Relaxed point defects in SrBe2As2 (P-3m1)

Each is one defect in a periodic cell, named by the atoms that it adds and removes. Nearby atoms may have rearranged, and its site needn't be the most stable one. Unless it was free, the lattice is the bulk crystal's, which may come from another functional.

Be in place of one As atom (As19Be21Sr10, charge -2, atomic moments summing to 0.4 μB), loosely relaxed in r2SCAN:
50
Lattice="-5.9171 -3.4162 -7.095 -5.9171 -3.4162 7.095 -7.8894 6.8324 0" pbc="T T T"
Sr -5.919 -3.367 -7.01
Be -5.927 -1.126 -5.093
As -9.87 -1.154 -5.029
As -11.838 2.263 -4.981
Be -7.735 -2.283 -4.55
Be -13.793 1.112 -4.408
Be -9.866 1.125 -4.404
Be -4.115 -2.226 -4.348
Be -5.799 -1.099 -2.964
Be -7.929 -4.525 -2.711
Be -9.862 -1.171 -2.714
Be -13.82 -1.131 -2.69
Be -11.827 2.305 -2.674
Be -7.858 2.287 -2.696
As -9.886 -5.683 -2.066
As -11.856 -2.27 -2.078
As -7.89 -2.269 -2.145
As -9.864 1.134 -2.064
As -13.823 1.153 -2.06
As -5.9 1.158 -2.081
As -3.927 -2.262 -2.022
Sr -5.942 -3.41 -0.012
Sr -15.821 0.017 0.031
Sr -11.847 -0.045 0.017
Sr -7.847 -0.027 -0.04
Sr -3.937 0.003 -0.002
Sr -9.844 3.392 0.004
Sr -5.925 3.421 0.006
Sr -13.761 -3.423 0.082
Sr -9.908 -3.414 0.086
As -7.895 -4.529 2.093
As -13.834 -1.123 2.091
As -9.815 -1.112 2.075
As -5.871 -1.14 2.066
As -11.832 2.239 2.065
As -7.872 2.26 2.063
As -9.861 5.62 2.072
Be -11.795 -2.458 2.604
Be -7.867 -2.257 2.694
Be -13.839 1.139 2.702
Be -9.831 1.133 2.694
Be -5.897 1.147 2.699
Be -11.809 4.515 2.698
Be -7.898 -4.552 4.411
Be -9.888 -1.115 4.393
Be -5.937 -1.136 4.406
Be -11.849 2.289 4.403
As -7.899 -2.253 5.01
As -13.807 1.164 5.037
As -9.863 1.172 5.036
